Relaxed point defects in Sr3Bi2Se6 (R-3m)

Each is one defect in a periodic cell, named by the atoms that it adds and removes. Nearby atoms may have rearranged, and its site needn't be the most stable one. Unless it was free, the lattice is the bulk crystal's, which may come from another functional.

Na in place of one Sr atom (Bi14NaSe42Sr20, charge +1), relaxed in r2SCAN+rVV10:
77
Lattice="-8.5942 -7.4428 0 2.1486 -11.1642 0 -4.2971 -2.4809 20.4763" pbc="T T T"
Sr -4.269 -14.886 0.007
Sr -2.131 -11.142 0.031
Sr -8.582 -7.438 0.024
Sr -4.285 -7.42 0.015
Sr 0.035 -7.437 0.028
Sr -2.136 -3.704 0.022
Se -4.296 -12.391 1.842
Se 0.022 -4.949 1.849
Se -6.43 -16.12 1.863
Se 0.01 -12.392 1.865
Se -6.43 -8.691 1.851
Se -2.135 -8.671 1.859
Se -4.28 -4.951 1.862
Sr -6.434 -13.639 3.694
Sr -2.148 -13.638 3.693
Sr -8.584 -9.915 3.694
Sr -4.291 -9.921 3.695
Sr 0.005 -9.913 3.702
Sr -6.435 -6.202 3.69
Sr -2.135 -6.192 3.695
Se -4.293 -14.892 5.539
Se -6.448 -11.166 5.539
Se -2.149 -11.171 5.533
Se -8.595 -7.434 5.536
Se -4.29 -7.442 5.532
Se 0.011 -7.437 5.545
Se -2.139 -3.711 5.535
Bi -6.437 -16.118 7.436
Bi -8.585 -12.41 7.43
Bi -4.296 -12.403 7.419
Bi 0.01 -12.408 7.421
Bi -6.448 -8.677 7.415
Bi -2.151 -8.693 7.417
Bi -4.284 -4.965 7.419
Se -8.581 -17.365 8.903
Se -6.434 -13.645 8.902
Se -2.137 -13.649 8.891
Se -8.585 -9.92 8.89
Se -4.306 -9.926 8.872
Se -6.406 -6.205 8.892
Se -2.138 -6.233 8.879
Se -2.21 -3.872 11.439
Se -2.352 -11.119 11.46
Se -4.339 -7.489 11.55
Se -8.561 -7.407 11.469
Se -8.646 -14.912 11.572
Se -4.335 -14.905 11.579
Se -6.555 -11.151 11.591
Bi -10.91 -8.78 12.698
Bi -8.689 -12.533 12.946
Bi -6.335 -16.197 13.04
Bi -4.429 -12.384 13.038
Bi -2.307 -8.71 12.965
Bi -6.524 -8.62 13.018
Bi -4.335 -4.955 13.104
Se -2.142 -13.647 14.831
Se -6.417 -6.175 14.893
Se -10.736 -13.649 14.973
Se -6.488 -13.599 14.966
Se -4.286 -9.951 14.952
Se -8.986 -9.076 15.042
Se -8.064 -18.131 15.057
Sr -8.54 -14.884 16.844
Sr -4.317 -14.892 16.789
Sr -2.086 -11.223 16.821
Sr -10.769 -11.102 16.817
Sr -4.314 -7.447 16.809
Sr -6.413 -11.1 16.855
Na -8.414 -7.337 17.306
Se -10.704 -16.136 18.575
Se -8.586 -12.378 18.576
Se -4.284 -12.39 18.603
Se -4.295 -4.949 18.603
Se -6.424 -16.055 18.675
Se -10.743 -8.693 18.689
Se -6.38 -8.691 18.687
Sr -10.735 -13.637 20.474

Na in place of one Sr atom (Bi32NaSe96Sr47, charge -1), relaxed in r2SCAN+rVV10:
176
Lattice="-17.1884 0 0 -8.5942 -14.8856 0 -8.5942 4.9619 20.4763" pbc="T T T"
Se -21.488 -12.405 1.846
Se -17.19 -12.404 1.842
Se -12.891 -12.405 1.846
Se -8.595 -12.405 1.845
Se -19.338 -8.683 1.842
Se -15.041 -8.683 1.843
Se -10.739 -8.683 1.846
Se -6.451 -8.684 1.846
Se -17.19 -4.96 1.846
Se -12.89 -4.957 1.847
Se -4.3 -4.957 1.846
Se -15.042 -1.24 1.845
Se -10.746 -1.244 1.846
Se -6.444 -1.244 1.846
Se -2.149 -1.239 1.845
Se -8.595 -4.962 1.854
Sr -23.634 -13.645 3.684
Sr -19.335 -13.649 3.68
Sr -15.042 -13.648 3.679
Sr -10.742 -13.645 3.684
Sr -21.487 -9.92 3.679
Sr -17.188 -9.924 3.68
Sr -12.888 -9.919 3.68
Sr -8.593 -9.92 3.681
Sr -19.341 -6.201 3.679
Sr -15.035 -6.201 3.679
Sr -10.742 -6.202 3.678
Sr -6.445 -6.202 3.678
Sr -17.188 -2.48 3.684
Sr -12.888 -2.482 3.681
Sr -8.594 -2.481 3.678
Sr -4.3 -2.482 3.681
Se -23.632 -11.163 5.514
Se -19.337 -11.164 5.508
Se -15.037 -11.163 5.508
Se -10.74 -11.163 5.514
Se -21.484 -7.441 5.513
Se -17.187 -7.439 5.508
Se -12.889 -7.44 5.513
Se -8.592 -7.44 5.515
Se -19.335 -3.719 5.513
Se -15.038 -3.719 5.514
Se -10.739 -3.721 5.515
Se -6.445 -3.721 5.515
Se -17.187 0.002 5.514
Se -12.89 0.002 5.514
Se -8.592 0 5.513
Se -4.295 0.002 5.514
Bi -25.786 -12.404 7.424
Bi -21.485 -12.403 7.422
Bi -17.191 -12.402 7.42
Bi -12.897 -12.402 7.421
Bi -23.636 -8.682 7.42
Bi -19.338 -8.684 7.42
Bi -15.045 -8.684 7.42
Bi -10.746 -8.682 7.42
Bi -21.488 -4.962 7.42
Bi -17.192 -4.964 7.421
Bi -12.894 -4.961 7.42
Bi -8.597 -4.961 7.419
Bi -19.34 -1.24 7.424
Bi -15.043 -1.24 7.424
Bi -10.745 -1.239 7.42
Bi -6.449 -1.24 7.42
Se -25.786 -9.922 8.884
Se -21.487 -9.922 8.884
Se -17.192 -9.923 8.885
Se -12.896 -9.921 8.884
Se -23.636 -6.202 8.884
Se -19.34 -6.203 8.884
Se -15.043 -6.203 8.884
Se -10.747 -6.202 8.884
Se -21.489 -2.48 8.884
Se -17.192 -2.483 8.886
Se -12.894 -2.479 8.884
Se -8.597 -2.479 8.884
Se -19.343 1.243 8.886
Se -15.041 1.243 8.886
Se -10.744 1.242 8.885
Se -6.45 1.242 8.884
Se -27.934 -11.168 11.609
Se -23.631 -11.167 11.61
Se -19.332 -11.159 11.613
Se -15.044 -11.158 11.614
Se -25.784 -7.445 11.604
Se -21.48 -7.445 11.602
Se -17.187 -7.445 11.616
Se -12.897 -7.443 11.602
Se -23.63 -3.719 11.604
Se -19.331 -3.72 11.609
Se -15.045 -3.72 11.609
Se -10.746 -3.717 11.604
Se -21.484 0.006 11.609
Se -17.188 0.002 11.608
Se -12.894 0.007 11.609
Se -8.593 0.008 11.602
Bi -27.937 -8.693 13.066
Bi -23.631 -8.694 13.065
Bi -19.331 -8.683 13.066
Bi -15.045 -8.684 13.066
Bi -25.783 -4.96 13.066
Bi -21.473 -4.959 13.066
Bi -12.905 -4.955 13.065
Bi -17.188 -4.922 13.093
Bi -23.624 -1.23 13.064
Bi -19.315 -1.228 13.098
Bi -15.059 -1.222 13.098
Bi -10.75 -1.228 13.066
Bi -21.455 2.463 13.092
Bi -17.192 2.46 13.097
Bi -12.923 2.467 13.093
Bi -8.594 2.489 13.065
Se -17.195 -2.447 14.947
Se -19.315 1.225 14.947
Se -15.071 1.226 14.947
Se -30.07 -9.928 14.98
Se -25.788 -9.921 14.965
Se -21.505 -9.928 14.979
Se -17.193 -9.923 14.979
Se -27.933 -6.2 14.969
Se -23.642 -6.2 14.969
Se -19.345 -6.187 14.98
Se -15.042 -6.185 14.98
Se -25.788 -2.484 14.969
Se -21.491 -2.482 14.965
Se -12.895 -2.48 14.965
Se -23.628 1.23 14.98
Se -10.758 1.232 14.979
Sr -30.081 -7.44 16.791
Sr -25.786 -7.447 16.794
Sr -21.49 -7.44 16.792
Sr -17.191 -7.432 16.791
Sr -27.94 -3.716 16.794
Sr -23.632 -3.717 16.794
Sr -19.315 -3.67 16.799
Sr -15.068 -3.668 16.798
Sr -25.786 -0.001 16.792
Sr -21.433 -0.002 16.799
Na -17.188 0.004 16.846
Sr -12.95 -0.001 16.798
Sr -23.63 3.718 16.791
Sr -19.31 3.677 16.798
Sr -15.074 3.677 16.798
Sr -10.753 3.719 16.791
Se -32.231 -8.682 18.637
Se -27.936 -8.686 18.632
Se -23.634 -8.685 18.632
Se -19.338 -8.682 18.637
Se -30.086 -4.96 18.631
Se -25.785 -4.96 18.637
Se -21.483 -4.961 18.632
Se -17.19 -4.963 18.638
Se -27.935 -1.235 18.633
Se -23.634 -1.235 18.632
Se -19.339 -1.239 18.647
Se -15.042 -1.238 18.646
Se -25.784 2.483 18.637
Se -21.491 2.484 18.638
Se -17.191 2.481 18.644
Se -12.891 2.484 18.638
Sr -17.189 -2.456 20.445
Sr -19.318 1.229 20.445
Sr -15.062 1.23 20.445
Sr -17.19 -9.923 20.473
Sr -27.937 -6.203 20.469
Sr -23.632 -6.203 20.47
Sr -19.338 -6.196 20.473
Sr -15.041 -6.196 20.472
Sr -25.784 -2.475 20.47
Sr -21.473 -2.472 20.464
Sr -12.908 -2.472 20.463
Sr -23.631 1.238 20.473
Sr -10.749 1.239 20.473
Sr -17.19 4.945 20.463
Sr -21.482 4.96 20.473
Sr -12.898 4.961 20.472

Mg in place of one Bi atom (Bi13MgSe42Sr21, charge +1), relaxed in r2SCAN+rVV10:
77
Lattice="-8.5941 -7.4427 0 2.1485 -11.164 0 -4.297 -2.4809 20.4778" pbc="T T T"
Sr -4.287 -14.886 0.013
Sr -6.432 -11.166 0.031
Sr -2.145 -11.173 0.015
Sr -8.584 -7.448 0.022
Sr -4.299 -7.448 0.015
Sr 0.01 -7.444 0.021
Sr -2.135 -3.725 0.022
Se -2.134 -8.684 1.844
Se -6.427 -16.142 1.863
Se -4.273 -12.408 1.87
Se 0.022 -12.422 1.873
Se -6.444 -8.695 1.887
Se -4.285 -4.965 1.853
Se 0.038 -4.972 1.881
Sr -6.367 -13.701 3.731
Sr -2.125 -13.658 3.732
Sr -8.6 -9.964 3.745
Sr -4.248 -9.897 3.721
Sr -0.002 -9.936 3.713
Sr -6.414 -6.2 3.726
Sr -2.125 -6.203 3.702
Se -8.579 -7.456 5.538
Se 0.025 -7.445 5.532
Se -6.333 -11.228 5.573
Se -2.143 -11.201 5.559
Se -4.254 -7.382 5.58
Se -2.201 -3.79 5.626
Se -4.156 -14.917 5.661
Mg -4.163 -5.155 7.316
Bi -4.473 -12.29 7.374
Bi -2.075 -8.698 7.428
Bi -6.328 -16.111 7.452
Bi -8.703 -12.471 7.461
Bi 0.16 -12.408 7.498
Bi -6.376 -8.544 7.47
Se -2.18 -6.247 8.823
Se -6.271 -6.124 8.796
Se -8.512 -17.369 8.909
Se -6.45 -13.633 8.894
Se -8.51 -9.919 8.904
Se -4.293 -9.885 8.889
Se -1.793 -13.95 9.084
Se -2.733 -3.415 11.043
Se -4.44 -14.875 11.533
Se -2.219 -11.047 11.516
Se -8.648 -7.438 11.526
Se -4.375 -7.415 11.547
Se -8.588 -14.888 11.586
Se -6.427 -11.173 11.584
Bi -8.745 -19.726 12.921
Bi -4.512 -4.924 12.909
Bi -6.513 -16.22 13.001
Bi -4.239 -12.341 13.012
Bi -6.5 -8.702 13.047
Bi -8.375 -12.518 13.145
Bi -2.218 -8.554 13.057
Se -8.636 -17.398 14.911
Se -10.734 -13.621 14.907
Se -6.518 -13.589 14.904
Se -2.192 -13.622 14.913
Se -8.608 -9.93 14.901
Se -4.318 -9.913 14.923
Se -6.438 -6.176 14.913
Sr -8.633 -14.9 16.805
Sr -4.29 -14.884 16.81
Sr -10.752 -11.152 16.765
Sr -2.168 -11.171 16.801
Sr -6.468 -11.122 16.818
Sr -8.603 -7.45 16.774
Sr -4.288 -7.429 16.785
Se -10.751 -16.129 18.632
Se -6.443 -16.126 18.607
Se -8.604 -12.407 18.617
Se -4.309 -12.409 18.625
Se -10.743 -8.684 18.619
Se -6.443 -8.664 18.63
Se -4.292 -4.956 18.62
